Relaxed structures from a DFT study of an adlayer of Cp on Ir(211)

They can include metastable forms and reference structures, such as a clean host or a free molecule. Learned potentials proposed many of the starting structures, and made any amorphous part.

A slab (C5H5Ir72), relaxed in rev-vdW-DF2 with the first 36 atoms held:
82
Lattice="10.5678 0 0 -2.1136 10.3543 0 0 0 27.5" pbc="T T F"
Ir 9.511 0.863 6
Ir 7.397 2.589 6
Ir 5.284 4.314 6
Ir 3.17 6.04 6
Ir 1.057 7.766 6
Ir -1.057 9.492 6
Ir 3.523 0 6.788
Ir 1.409 1.726 6.788
Ir -0.705 3.451 6.788
Ir 7.75 5.177 6.788
Ir 5.636 6.903 6.788
Ir 3.523 8.629 6.788
Ir 5.988 0.863 7.575
Ir 3.875 2.589 7.575
Ir 1.761 4.314 7.575
Ir -0.352 6.04 7.575
Ir 8.102 7.766 7.575
Ir 5.988 9.492 7.575
Ir 0 0 8.363
Ir 8.454 1.726 8.363
Ir 6.341 3.451 8.363
Ir 4.227 5.177 8.363
Ir 2.114 6.903 8.363
Ir 0 8.629 8.363
Ir 2.466 0.863 9.151
Ir 0.352 2.589 9.151
Ir 8.806 4.314 9.151
Ir 6.693 6.04 9.151
Ir 4.579 7.766 9.151
Ir 2.466 9.492 9.151
Ir 7.045 0 9.938
Ir 4.932 1.726 9.938
Ir 2.818 3.451 9.938
Ir 0.705 5.177 9.938
Ir -1.409 6.903 9.938
Ir 7.045 8.629 9.938
Ir 9.5 0.85 10.72
Ir 7.384 2.572 10.722
Ir 5.269 4.295 10.72
Ir 3.154 6.02 10.727
Ir 1.041 7.748 10.72
Ir -1.07 9.475 10.722
Ir 5.619 6.883 11.448
Ir 3.507 8.607 11.448
Ir 1.381 1.711 11.481
Ir 9.855 3.421 11.481
Ir 7.737 5.152 11.453
Ir 1.387 10.337 11.453
Ir 5.988 0.872 12.253
Ir 3.861 2.611 12.274
Ir 1.763 4.317 12.279
Ir -0.327 6.031 12.274
Ir 8.111 7.767 12.253
Ir 5.996 9.501 12.253
Ir 8.451 1.722 13.142
Ir 6.327 3.454 13.149
Ir 4.226 5.188 13.141
Ir 2.124 6.904 13.141
Ir 0.005 8.616 13.149
Ir 8.451 10.351 13.142
Ir 2.481 0.809 13.759
Ir 8.751 4.319 13.759
Ir 6.672 6.028 13.774
Ir 4.571 7.756 13.77
Ir 2.459 9.468 13.774
Ir 0.321 2.551 13.894
Ir 4.91 1.629 14.493
Ir 9.068 6.863 14.493
Ir 6.983 8.556 14.5
Ir 4.873 10.279 14.5
Ir 2.798 3.357 14.551
Ir 0.616 5.139 14.551
C 0.448 2.705 16.087
C 1.917 2.635 16.382
C 0.085 4.13 16.383
H -0.202 1.909 16.472
C 2.421 3.958 16.647
C 1.28 4.889 16.647
H 2.385 1.718 16.742
H 9.661 4.405 16.742
H 1.312 5.856 17.15
H 3.362 4.182 17.15

A slab (C5H5Ir72), relaxed in rev-vdW-DF2 with the first 36 atoms held:
82
Lattice="10.5678 0 0 -2.1136 10.3543 0 0 0 27.5" pbc="T T F"
Ir 9.511 0.863 6
Ir 7.397 2.589 6
Ir 5.284 4.314 6
Ir 3.17 6.04 6
Ir 1.057 7.766 6
Ir -1.057 9.492 6
Ir 3.523 0 6.788
Ir 1.409 1.726 6.788
Ir -0.705 3.451 6.788
Ir 7.75 5.177 6.788
Ir 5.636 6.903 6.788
Ir 3.523 8.629 6.788
Ir 5.988 0.863 7.575
Ir 3.875 2.589 7.575
Ir 1.761 4.314 7.575
Ir -0.352 6.04 7.575
Ir 8.102 7.766 7.575
Ir 5.988 9.492 7.575
Ir 0 0 8.363
Ir 8.454 1.726 8.363
Ir 6.341 3.451 8.363
Ir 4.227 5.177 8.363
Ir 2.114 6.903 8.363
Ir 0 8.629 8.363
Ir 2.466 0.863 9.151
Ir 0.352 2.589 9.151
Ir 8.806 4.314 9.151
Ir 6.693 6.04 9.151
Ir 4.579 7.766 9.151
Ir 2.466 9.492 9.151
Ir 7.045 0 9.938
Ir 4.932 1.726 9.938
Ir 2.818 3.451 9.938
Ir 0.705 5.177 9.938
Ir -1.409 6.903 9.938
Ir 7.045 8.629 9.938
Ir 9.493 0.845 10.717
Ir 7.383 2.57 10.716
Ir 5.271 4.298 10.719
Ir 3.155 6.023 10.716
Ir 1.043 7.744 10.717
Ir -1.074 9.471 10.72
Ir 1.389 1.703 11.453
Ir 9.843 3.43 11.452
Ir 7.731 5.157 11.463
Ir 5.621 6.881 11.463
Ir 3.506 8.604 11.452
Ir 1.391 10.33 11.453
Ir 5.999 0.863 12.254
Ir 3.882 2.597 12.25
Ir 1.76 4.325 12.254
Ir -0.368 6.061 12.283
Ir 8.106 7.77 12.278
Ir 6.012 9.48 12.283
Ir 0.003 0.005 13.125
Ir 8.455 1.724 13.148
Ir 6.343 3.447 13.15
Ir 4.223 5.179 13.15
Ir 2.111 6.903 13.148
Ir 0.005 8.633 13.125
Ir 2.458 0.853 13.77
Ir 0.344 2.569 13.776
Ir 8.809 4.283 13.773
Ir 6.657 5.996 13.769
Ir 4.548 7.762 13.773
Ir 2.448 9.479 13.776
Ir 4.87 1.653 14.499
Ir 2.759 3.376 14.499
Ir 0.676 5.08 14.496
Ir 4.842 10.307 14.496
Ir 9.145 6.86 14.566
Ir 7.006 8.607 14.565
C -1.297 8.024 16.419
C 8.119 8.961 16.42
H -0.275 8.349 16.615
H 8.23 10.027 16.617
C 8.752 6.698 16.701
C 6.927 8.183 16.699
C 7.319 6.8 16.752
H 6.64 5.965 16.921
H 9.31 5.856 17.108
H 5.989 8.557 17.107

A slab (C5H5Ir72), relaxed in rev-vdW-DF2 with the first 36 atoms held:
82
Lattice="10.5678 0 0 -2.1136 10.3543 0 0 0 27.5" pbc="T T F"
Ir 9.511 0.863 6
Ir 7.397 2.589 6
Ir 5.284 4.314 6
Ir 3.17 6.04 6
Ir 1.057 7.766 6
Ir -1.057 9.492 6
Ir 3.523 0 6.788
Ir 1.409 1.726 6.788
Ir -0.705 3.451 6.788
Ir 7.75 5.177 6.788
Ir 5.636 6.903 6.788
Ir 3.523 8.629 6.788
Ir 5.988 0.863 7.575
Ir 3.875 2.589 7.575
Ir 1.761 4.314 7.575
Ir -0.352 6.04 7.575
Ir 8.102 7.766 7.575
Ir 5.988 9.492 7.575
Ir 0 0 8.363
Ir 8.454 1.726 8.363
Ir 6.341 3.451 8.363
Ir 4.227 5.177 8.363
Ir 2.114 6.903 8.363
Ir 0 8.629 8.363
Ir 2.466 0.863 9.151
Ir 0.352 2.589 9.151
Ir 8.806 4.314 9.151
Ir 6.693 6.04 9.151
Ir 4.579 7.766 9.151
Ir 2.466 9.492 9.151
Ir 7.045 0 9.938
Ir 4.932 1.726 9.938
Ir 2.818 3.451 9.938
Ir 0.705 5.177 9.938
Ir -1.409 6.903 9.938
Ir 7.045 8.629 9.938
Ir 9.49 0.846 10.717
Ir 7.384 2.569 10.715
Ir 5.27 4.297 10.719
Ir 3.154 6.023 10.715
Ir 1.044 7.742 10.717
Ir -1.074 9.47 10.722
Ir 1.388 1.704 11.454
Ir 9.843 3.432 11.456
Ir 7.732 5.156 11.455
Ir 5.619 6.881 11.455
Ir 3.507 8.605 11.456
Ir 1.392 10.329 11.454
Ir 6.001 0.866 12.255
Ir 3.881 2.597 12.25
Ir 1.761 4.327 12.255
Ir -0.367 6.061 12.282
Ir 8.105 7.769 12.291
Ir 6.012 9.481 12.283
Ir 0.003 0.012 13.109
Ir 6.344 3.446 13.145
Ir 4.22 5.179 13.145
Ir 2.119 6.909 13.15
Ir 0.011 8.633 13.11
Ir 8.46 1.732 13.15
Ir 2.463 0.859 13.775
Ir 0.35 2.57 13.778
Ir 8.805 4.301 13.776
Ir 6.659 5.998 13.753
Ir 4.567 7.762 13.775
Ir 2.447 9.486 13.777
Ir 4.875 1.654 14.5
Ir 2.759 3.382 14.5
Ir 0.674 5.086 14.497
Ir 4.848 10.306 14.497
Ir 9.131 6.831 14.592
Ir 6.98 8.588 14.594
H -0.82 9.802 16.347
C -1.502 8.96 16.458
C 8.262 6.785 16.605
C -1.098 7.588 16.59
C 7.105 7.725 16.607
C 7.641 9.072 16.596
H -0.105 7.282 16.919
H 7.136 9.98 16.925
H 8.194 5.777 17.012
H 6.132 7.449 17.01

A slab (C5H5Ir72), relaxed in rev-vdW-DF2 with the first 36 atoms held:
82
Lattice="10.5678 0 0 -2.1136 10.3543 0 0 0 27.5" pbc="T T F"
Ir 9.511 0.863 6
Ir 7.397 2.589 6
Ir 5.284 4.314 6
Ir 3.17 6.04 6
Ir 1.057 7.766 6
Ir -1.057 9.492 6
Ir 3.523 0 6.788
Ir 1.409 1.726 6.788
Ir -0.705 3.451 6.788
Ir 7.75 5.177 6.788
Ir 5.636 6.903 6.788
Ir 3.523 8.629 6.788
Ir 5.988 0.863 7.575
Ir 3.875 2.589 7.575
Ir 1.761 4.314 7.575
Ir -0.352 6.04 7.575
Ir 8.102 7.766 7.575
Ir 5.988 9.492 7.575
Ir 0 0 8.363
Ir 8.454 1.726 8.363
Ir 6.341 3.451 8.363
Ir 4.227 5.177 8.363
Ir 2.114 6.903 8.363
Ir 0 8.629 8.363
Ir 2.466 0.863 9.151
Ir 0.352 2.589 9.151
Ir 8.806 4.314 9.151
Ir 6.693 6.04 9.151
Ir 4.579 7.766 9.151
Ir 2.466 9.492 9.151
Ir 7.045 0 9.938
Ir 4.932 1.726 9.938
Ir 2.818 3.451 9.938
Ir 0.705 5.177 9.938
Ir -1.409 6.903 9.938
Ir 7.045 8.629 9.938
Ir 9.498 0.841 10.715
Ir 7.382 2.567 10.72
Ir 5.262 4.295 10.719
Ir 3.156 6.021 10.715
Ir 1.042 7.748 10.719
Ir -1.074 9.474 10.716
Ir 1.395 1.702 11.455
Ir 9.848 3.429 11.45
Ir 7.727 5.153 11.457
Ir 5.614 6.883 11.455
Ir 3.506 8.609 11.459
Ir 1.391 10.333 11.456
Ir -0.347 6.051 12.249
Ir 5.992 0.868 12.276
Ir 3.904 2.571 12.296
Ir 1.774 4.316 12.257
Ir 8.099 7.777 12.255
Ir 5.973 9.511 12.283
Ir 10.561 0.001 13.144
Ir 8.46 1.734 13.115
Ir 6.345 3.462 13.109
Ir 4.23 5.178 13.147
Ir 2.114 6.904 13.147
Ir -0.01 8.633 13.149
Ir 2.429 9.456 13.75
Ir 2.44 0.858 13.772
Ir 0.329 2.579 13.774
Ir 8.803 4.31 13.773
Ir 6.685 6.028 13.78
Ir 4.576 7.74 13.777
Ir 2.721 3.406 14.496
Ir 0.643 5.106 14.498
Ir 9.098 6.834 14.5
Ir 7.006 8.542 14.501
Ir 4.868 1.703 14.632
Ir 4.898 10.309 14.56
H 6.839 3.293 16.246
C 6.401 2.299 16.319
C 7.197 1.056 16.396
C 4.9 0.602 16.623
C 4.136 10.328 16.584
H 8.236 1.063 16.729
C 5.05 2.03 16.731
H 3.995 0.057 16.889
H 4.336 2.744 17.137
H 4.344 9.391 17.102

A slab (C10H10Ir72), relaxed in rev-vdW-DF2 with the first 36 atoms held:
92
Lattice="10.5678 0 0 -2.1136 10.3543 0 0 0 27.5" pbc="T T F"
Ir 9.511 0.863 6
Ir 7.397 2.589 6
Ir 5.284 4.314 6
Ir 3.17 6.04 6
Ir 1.057 7.766 6
Ir -1.057 9.492 6
Ir 3.523 0 6.788
Ir 1.409 1.726 6.788
Ir -0.705 3.451 6.788
Ir 7.75 5.177 6.788
Ir 5.636 6.903 6.788
Ir 3.523 8.629 6.788
Ir 5.988 0.863 7.575
Ir 3.875 2.589 7.575
Ir 1.761 4.314 7.575
Ir -0.352 6.04 7.575
Ir 8.102 7.766 7.575
Ir 5.988 9.492 7.575
Ir 0 0 8.363
Ir 8.454 1.726 8.363
Ir 6.341 3.451 8.363
Ir 4.227 5.177 8.363
Ir 2.114 6.903 8.363
Ir 0 8.629 8.363
Ir 2.466 0.863 9.151
Ir 0.352 2.589 9.151
Ir 8.806 4.314 9.151
Ir 6.693 6.04 9.151
Ir 4.579 7.766 9.151
Ir 2.466 9.492 9.151
Ir 7.045 0 9.938
Ir 4.932 1.726 9.938
Ir 2.818 3.451 9.938
Ir 0.705 5.177 9.938
Ir -1.409 6.903 9.938
Ir 7.045 8.629 9.938
Ir 9.498 0.847 10.728
Ir 7.384 2.572 10.722
Ir 5.27 4.298 10.722
Ir 3.158 6.025 10.729
Ir 1.043 7.749 10.722
Ir -1.07 9.475 10.722
Ir 7.736 5.16 11.45
Ir 1.395 10.337 11.45
Ir 1.384 1.72 11.473
Ir 9.863 3.426 11.473
Ir 5.611 6.898 11.473
Ir 3.522 8.603 11.473
Ir 6.009 0.856 12.271
Ir 3.865 2.607 12.27
Ir 1.765 4.318 12.281
Ir -0.332 6.033 12.27
Ir 8.092 7.785 12.27
Ir 5.992 9.495 12.281
Ir 0 0.008 13.13
Ir 8.462 1.728 13.13
Ir 4.227 5.185 13.131
Ir 2.122 6.905 13.131
Ir 6.335 3.444 13.151
Ir -0.006 8.621 13.151
Ir 2.469 0.813 13.754
Ir 8.757 4.307 13.754
Ir 6.696 5.99 13.754
Ir 2.417 9.485 13.754
Ir 0.321 2.552 13.902
Ir 4.548 7.728 13.902
Ir 4.88 1.662 14.487
Ir 9.107 6.839 14.487
Ir 2.8 3.361 14.554
Ir 0.62 5.143 14.554
Ir 7.027 8.538 14.554
Ir 4.847 10.32 14.554
C 0.451 2.713 16.091
C 4.677 7.889 16.089
C 1.92 2.639 16.383
C 0.093 4.14 16.384
C 6.146 7.815 16.382
C 4.319 9.316 16.384
H -0.199 1.921 16.483
H 4.026 7.098 16.483
C 2.43 3.961 16.648
C 1.291 4.896 16.648
C 6.656 9.136 16.649
C 5.517 10.072 16.649
H 2.388 1.72 16.735
H -0.898 4.419 16.741
H 6.614 6.895 16.734
H 3.327 9.596 16.74
H 7.66 0.682 17.158
H 3.37 4.176 17.158
H 1.321 5.861 17.157
H 7.596 9.35 17.16

A slab (C10H10Ir72), relaxed in rev-vdW-DF2 with the first 36 atoms held:
92
Lattice="10.5678 0 0 -2.1136 10.3543 0 0 0 27.5" pbc="T T F"
Ir 9.511 0.863 6
Ir 7.397 2.589 6
Ir 5.284 4.314 6
Ir 3.17 6.04 6
Ir 1.057 7.766 6
Ir -1.057 9.492 6
Ir 3.523 0 6.788
Ir 1.409 1.726 6.788
Ir -0.705 3.451 6.788
Ir 7.75 5.177 6.788
Ir 5.636 6.903 6.788
Ir 3.523 8.629 6.788
Ir 5.988 0.863 7.575
Ir 3.875 2.589 7.575
Ir 1.761 4.314 7.575
Ir -0.352 6.04 7.575
Ir 8.102 7.766 7.575
Ir 5.988 9.492 7.575
Ir 0 0 8.363
Ir 8.454 1.726 8.363
Ir 6.341 3.451 8.363
Ir 4.227 5.177 8.363
Ir 2.114 6.903 8.363
Ir 0 8.629 8.363
Ir 2.466 0.863 9.151
Ir 0.352 2.589 9.151
Ir 8.806 4.314 9.151
Ir 6.693 6.04 9.151
Ir 4.579 7.766 9.151
Ir 2.466 9.492 9.151
Ir 7.045 0 9.938
Ir 4.932 1.726 9.938
Ir 2.818 3.451 9.938
Ir 0.705 5.177 9.938
Ir -1.409 6.903 9.938
Ir 7.045 8.629 9.938
Ir 9.499 0.848 10.729
Ir 7.384 2.572 10.722
Ir 5.271 4.298 10.722
Ir 3.158 6.025 10.728
Ir 1.043 7.749 10.722
Ir -1.07 9.475 10.722
Ir 7.736 5.16 11.45
Ir 1.395 10.337 11.45
Ir 1.384 1.721 11.473
Ir 9.863 3.426 11.473
Ir 5.611 6.898 11.473
Ir 3.523 8.603 11.473
Ir 6.009 0.857 12.27
Ir 3.865 2.608 12.27
Ir 1.765 4.319 12.28
Ir -0.332 6.034 12.27
Ir 8.092 7.785 12.27
Ir 5.992 9.496 12.281
Ir 0.001 0.009 13.13
Ir 8.463 1.728 13.13
Ir 4.228 5.186 13.13
Ir 2.122 6.905 13.13
Ir 6.335 3.445 13.151
Ir -0.006 8.621 13.151
Ir 2.469 0.814 13.754
Ir 8.758 4.308 13.754
Ir 6.696 5.991 13.754
Ir 2.417 9.485 13.754
Ir 0.323 2.553 13.903
Ir 4.549 7.729 13.903
Ir 4.88 1.663 14.487
Ir 9.108 6.84 14.487
Ir 2.802 3.362 14.553
Ir 0.621 5.143 14.553
Ir 7.029 8.54 14.553
Ir 4.848 10.321 14.553
C 0.457 2.716 16.091
C 4.684 7.893 16.092
C 1.926 2.647 16.385
C 0.095 4.142 16.384
C 6.153 7.824 16.385
C 4.322 9.319 16.384
H -0.19 1.923 16.487
H 4.037 7.1 16.487
C 2.432 3.971 16.648
C 1.29 4.903 16.648
C 6.659 9.148 16.647
C 5.517 10.08 16.647
H 2.397 1.729 16.74
H -0.898 4.418 16.739
H 6.623 6.907 16.74
H 3.329 9.596 16.74
H 7.657 0.69 17.156
H 3.372 4.19 17.156
H 1.316 5.867 17.156
H 7.599 9.367 17.156

A slab (C10H10Ir72), relaxed in rev-vdW-DF2 with the first 36 atoms held:
92
Lattice="10.5678 0 0 -2.1136 10.3543 0 0 0 27.5" pbc="T T F"
Ir 9.511 0.863 6
Ir 7.397 2.589 6
Ir 5.284 4.314 6
Ir 3.17 6.04 6
Ir 1.057 7.766 6
Ir -1.057 9.492 6
Ir 3.523 0 6.788
Ir 1.409 1.726 6.788
Ir -0.705 3.451 6.788
Ir 7.75 5.177 6.788
Ir 5.636 6.903 6.788
Ir 3.523 8.629 6.788
Ir 5.988 0.863 7.575
Ir 3.875 2.589 7.575
Ir 1.761 4.314 7.575
Ir -0.352 6.04 7.575
Ir 8.102 7.766 7.575
Ir 5.988 9.492 7.575
Ir 0 0 8.363
Ir 8.454 1.726 8.363
Ir 6.341 3.451 8.363
Ir 4.227 5.177 8.363
Ir 2.114 6.903 8.363
Ir 0 8.629 8.363
Ir 2.466 0.863 9.151
Ir 0.352 2.589 9.151
Ir 8.806 4.314 9.151
Ir 6.693 6.04 9.151
Ir 4.579 7.766 9.151
Ir 2.466 9.492 9.151
Ir 7.045 0 9.938
Ir 4.932 1.726 9.938
Ir 2.818 3.451 9.938
Ir 0.705 5.177 9.938
Ir -1.409 6.903 9.938
Ir 7.045 8.629 9.938
Ir 9.493 0.844 10.724
Ir 7.385 2.567 10.714
Ir 5.27 4.295 10.721
Ir 3.153 6.027 10.719
Ir 1.045 7.749 10.718
Ir -1.071 9.472 10.72
Ir 9.857 3.434 11.448
Ir 7.733 5.164 11.449
Ir 1.397 1.71 11.45
Ir 5.608 6.893 11.482
Ir 3.515 8.605 11.482
Ir 1.403 10.336 11.456
Ir 5.994 0.871 12.312
Ir 3.881 2.592 12.276
Ir 1.794 4.295 12.295
Ir -0.346 6.047 12.253
Ir 8.086 7.796 12.271
Ir 5.984 9.497 12.277
Ir 10.558 0.018 13.143
Ir 8.46 1.73 13.134
Ir 6.354 3.451 13.107
Ir 4.23 5.186 13.096
Ir 2.114 6.903 13.14
Ir -0.012 8.636 13.148
Ir 2.419 0.832 13.748
Ir 0.334 2.587 13.767
Ir 8.789 4.295 13.77
Ir 6.716 5.999 13.754
Ir 2.418 9.483 13.759
Ir 4.556 7.721 13.903
Ir 0.61 5.134 14.494
Ir 9.137 6.811 14.489
Ir 4.868 10.299 14.548
Ir 4.866 1.71 14.554
Ir 2.749 3.448 14.64
Ir 7.032 8.54 14.557
C 4.691 7.876 16.088
H 4.774 5.042 16.177
C 4.317 4.061 16.286
C 5.098 2.81 16.372
C 6.162 7.822 16.389
C 4.317 9.299 16.368
H 4.04 7.097 16.503
C 4.135 1.745 16.587
C 2.796 2.395 16.64
C 5.501 10.074 16.645
H 6.141 2.811 16.697
C 2.969 3.823 16.725
C 6.652 9.152 16.651
H 3.315 9.552 16.711
H 6.645 6.915 16.754
H 1.888 1.868 16.93
H 4.331 0.827 17.142
H 2.269 4.553 17.127
H 7.632 0.681 17.16
H 7.59 9.385 17.156

A slab (C10H10Ir72), relaxed in rev-vdW-DF2 with the first 36 atoms held:
92
Lattice="10.5678 0 0 -2.1136 10.3543 0 0 0 27.5" pbc="T T F"
Ir 9.511 0.863 6
Ir 7.397 2.589 6
Ir 5.284 4.314 6
Ir 3.17 6.04 6
Ir 1.057 7.766 6
Ir -1.057 9.492 6
Ir 3.523 0 6.788
Ir 1.409 1.726 6.788
Ir -0.705 3.451 6.788
Ir 7.75 5.177 6.788
Ir 5.636 6.903 6.788
Ir 3.523 8.629 6.788
Ir 5.988 0.863 7.575
Ir 3.875 2.589 7.575
Ir 1.761 4.314 7.575
Ir -0.352 6.04 7.575
Ir 8.102 7.766 7.575
Ir 5.988 9.492 7.575
Ir 0 0 8.363
Ir 8.454 1.726 8.363
Ir 6.341 3.451 8.363
Ir 4.227 5.177 8.363
Ir 2.114 6.903 8.363
Ir 0 8.629 8.363
Ir 2.466 0.863 9.151
Ir 0.352 2.589 9.151
Ir 8.806 4.314 9.151
Ir 6.693 6.04 9.151
Ir 4.579 7.766 9.151
Ir 2.466 9.492 9.151
Ir 7.045 0 9.938
Ir 4.932 1.726 9.938
Ir 2.818 3.451 9.938
Ir 0.705 5.177 9.938
Ir -1.409 6.903 9.938
Ir 7.045 8.629 9.938
Ir 9.493 0.85 10.719
Ir 7.386 2.572 10.718
Ir 5.27 4.295 10.72
Ir 3.152 6.021 10.724
Ir 1.044 7.743 10.714
Ir -1.071 9.472 10.721
Ir 5.624 6.887 11.45
Ir 3.516 8.611 11.448
Ir 1.393 10.34 11.448
Ir 1.381 1.716 11.482
Ir 9.856 3.428 11.482
Ir 7.743 5.159 11.456
Ir 5.994 0.87 12.253
Ir 3.858 2.619 12.27
Ir 1.757 4.32 12.277
Ir -0.347 6.048 12.313
Ir 8.107 7.77 12.277
Ir 6.021 9.473 12.294
Ir 0.003 0.009 13.095
Ir 8.454 1.726 13.14
Ir 6.329 3.458 13.148
Ir 4.217 5.195 13.142
Ir 2.12 6.907 13.134
Ir 0.013 8.628 13.108
Ir 6.645 6.008 13.748
Ir 2.488 0.821 13.754
Ir 8.759 4.306 13.76
Ir 4.561 7.765 13.767
Ir 2.447 9.472 13.77
Ir 0.328 2.544 13.906
Ir 4.91 1.634 14.489
Ir 0.642 5.122 14.549
Ir 4.837 10.311 14.494
Ir 2.806 3.362 14.556
Ir 9.089 6.884 14.555
Ir 6.976 8.627 14.638
C 0.467 2.703 16.092
H -1.532 10.201 16.182
C 8.563 9.228 16.294
C 1.938 2.644 16.389
C 0.098 4.128 16.372
C -1.245 7.965 16.383
H -0.186 1.925 16.508
C 2.433 3.973 16.649
C 1.287 4.899 16.643
C 8.339 6.915 16.586
C 7.011 7.587 16.636
H 9.667 4.386 16.721
H -0.206 7.948 16.717
C 7.208 9.013 16.721
H 2.418 1.735 16.754
H 6.095 7.077 16.927
H 8.514 5.987 17.13
H 6.521 9.757 17.119
H 3.373 4.202 17.152
H 1.311 5.861 17.156

A slab (C15H15Ir72), relaxed in rev-vdW-DF2 with the first 36 atoms held:
102
Lattice="10.5678 0 0 -2.1136 10.3543 0 0 0 27.5" pbc="T T F"
Ir 9.511 0.863 6
Ir 7.397 2.589 6
Ir 5.284 4.314 6
Ir 3.17 6.04 6
Ir 1.057 7.766 6
Ir -1.057 9.492 6
Ir 3.523 0 6.788
Ir 1.409 1.726 6.788
Ir -0.705 3.451 6.788
Ir 7.75 5.177 6.788
Ir 5.636 6.903 6.788
Ir 3.523 8.629 6.788
Ir 5.988 0.863 7.575
Ir 3.875 2.589 7.575
Ir 1.761 4.314 7.575
Ir -0.352 6.04 7.575
Ir 8.102 7.766 7.575
Ir 5.988 9.492 7.575
Ir 0 0 8.363
Ir 8.454 1.726 8.363
Ir 6.341 3.451 8.363
Ir 4.227 5.177 8.363
Ir 2.114 6.903 8.363
Ir 0 8.629 8.363
Ir 2.466 0.863 9.151
Ir 0.352 2.589 9.151
Ir 8.806 4.314 9.151
Ir 6.693 6.04 9.151
Ir 4.579 7.766 9.151
Ir 2.466 9.492 9.151
Ir 7.045 0 9.938
Ir 4.932 1.726 9.938
Ir 2.818 3.451 9.938
Ir 0.705 5.177 9.938
Ir -1.409 6.903 9.938
Ir 7.045 8.629 9.938
Ir 9.497 0.844 10.72
Ir 7.384 2.562 10.717
Ir 5.266 4.298 10.714
Ir 3.155 6.023 10.71
Ir 1.042 7.746 10.717
Ir -1.075 9.476 10.713
Ir 9.859 3.439 11.45
Ir 1.401 1.724 11.456
Ir 7.735 5.162 11.458
Ir 5.614 6.899 11.475
Ir 3.518 8.607 11.485
Ir 1.404 10.343 11.451
Ir 5.992 0.874 12.325
Ir 3.882 2.594 12.279
Ir 1.753 4.327 12.335
Ir -0.345 6.042 12.277
Ir 8.111 7.775 12.3
Ir 5.994 9.493 12.275
Ir 0.006 0.01 13.134
Ir 8.475 1.722 13.139
Ir 6.36 3.45 13.095
Ir 4.235 5.185 13.094
Ir 2.12 6.903 13.09
Ir 0.005 8.64 13.102
Ir 2.442 0.82 13.749
Ir 6.699 5.998 13.747
Ir 0.336 2.574 13.773
Ir 8.787 4.268 13.751
Ir 2.429 9.496 13.755
Ir 4.542 7.719 13.901
Ir 2.813 3.407 14.549
Ir 9.151 6.854 14.541
Ir 7.01 8.539 14.539
Ir 4.916 1.693 14.641
Ir 4.893 10.291 14.553
Ir 0.681 5.133 14.652
C 4.678 7.867 16.079
H 6.13 3.94 16.171
H 1.837 7.441 16.189
C 5.235 3.326 16.271
C 3.867 3.878 16.34
C 0.955 6.812 16.293
C 6.144 7.739 16.344
C -0.419 7.344 16.36
C 4.379 9.306 16.381
H 4.019 7.105 16.517
C 2.977 2.75 16.584
H 3.705 4.913 16.645
C -0.404 5.008 16.65
C 9.278 6.201 16.584
C 6.715 9.031 16.638
C 5.615 10.01 16.639
C 3.85 1.549 16.652
C 5.224 1.966 16.73
C 0.963 5.444 16.735
H 6.57 6.786 16.653
H -0.622 8.374 16.66
H 3.405 9.607 16.769
H 3.485 0.566 16.949
H -0.753 4.02 16.945
H 7.83 0.615 17.147
H 2.029 2.784 17.123
H 8.343 6.233 17.142
H 6.054 1.424 17.168
H 1.789 4.914 17.198
H 7.653 9.204 17.168

A slab (C15H15Ir72), relaxed in rev-vdW-DF2 with the first 36 atoms held:
102
Lattice="10.5678 0 0 -2.1136 10.3543 0 0 0 27.5" pbc="T T F"
Ir 9.511 0.863 6
Ir 7.397 2.589 6
Ir 5.284 4.314 6
Ir 3.17 6.04 6
Ir 1.057 7.766 6
Ir -1.057 9.492 6
Ir 3.523 0 6.788
Ir 1.409 1.726 6.788
Ir -0.705 3.451 6.788
Ir 7.75 5.177 6.788
Ir 5.636 6.903 6.788
Ir 3.523 8.629 6.788
Ir 5.988 0.863 7.575
Ir 3.875 2.589 7.575
Ir 1.761 4.314 7.575
Ir -0.352 6.04 7.575
Ir 8.102 7.766 7.575
Ir 5.988 9.492 7.575
Ir 0 0 8.363
Ir 8.454 1.726 8.363
Ir 6.341 3.451 8.363
Ir 4.227 5.177 8.363
Ir 2.114 6.903 8.363
Ir 0 8.629 8.363
Ir 2.466 0.863 9.151
Ir 0.352 2.589 9.151
Ir 8.806 4.314 9.151
Ir 6.693 6.04 9.151
Ir 4.579 7.766 9.151
Ir 2.466 9.492 9.151
Ir 7.045 0 9.938
Ir 4.932 1.726 9.938
Ir 2.818 3.451 9.938
Ir 0.705 5.177 9.938
Ir -1.409 6.903 9.938
Ir 7.045 8.629 9.938
Ir 9.493 0.847 10.714
Ir 7.382 2.571 10.71
Ir 5.269 4.295 10.717
Ir 3.152 6.025 10.713
Ir 1.043 7.747 10.72
Ir -1.07 9.466 10.717
Ir 1.405 10.342 11.45
Ir 1.395 1.711 11.458
Ir 9.842 3.448 11.475
Ir 7.745 5.156 11.485
Ir 5.631 6.892 11.451
Ir 3.514 8.627 11.456
Ir 5.98 0.876 12.335
Ir 3.883 2.591 12.277
Ir 1.77 4.324 12.3
Ir -0.347 6.042 12.275
Ir 8.106 7.777 12.326
Ir 5.995 9.498 12.279
Ir 8.463 1.734 13.094
Ir 6.348 3.452 13.089
Ir 4.232 5.189 13.101
Ir 2.12 6.914 13.135
Ir 0.021 8.625 13.139
Ir -2.094 10.353 13.096
Ir 0.358 2.547 13.747
Ir 4.556 7.723 13.75
Ir 2.447 0.817 13.751
Ir 6.657 6.044 13.755
Ir 2.45 9.478 13.774
Ir 8.77 4.268 13.901
Ir 2.81 3.403 14.541
Ir 0.669 5.088 14.539
Ir 4.927 10.311 14.549
Ir 9.12 6.84 14.554
Ir 7.029 8.596 14.641
Ir 4.909 1.683 14.652
C 8.905 4.414 16.078
H 10.361 0.481 16.174
H 6.062 4.01 16.179
C 8.098 0.427 16.339
C 5.183 3.378 16.289
C -0.196 4.287 16.344
C 7.35 10.225 16.271
C 3.807 3.902 16.359
C 8.606 5.854 16.381
H 8.247 3.652 16.515
H 7.939 1.462 16.643
C 2.943 2.755 16.586
C 0.374 5.579 16.638
C -0.727 6.558 16.64
C 5.09 9.657 16.584
C 3.834 1.567 16.653
C 5.2 2.011 16.732
H 0.23 3.334 16.652
H 3.599 4.932 16.656
C 5.959 8.453 16.653
C 7.333 8.865 16.731
H 7.632 6.154 16.768
H 5.59 7.471 16.948
H 3.492 0.578 16.956
H 2.008 2.783 17.145
H -0.626 7.518 17.148
H 4.142 9.695 17.124
H 6.03 1.486 17.194
H 1.312 5.753 17.168
H 8.161 8.32 17.171
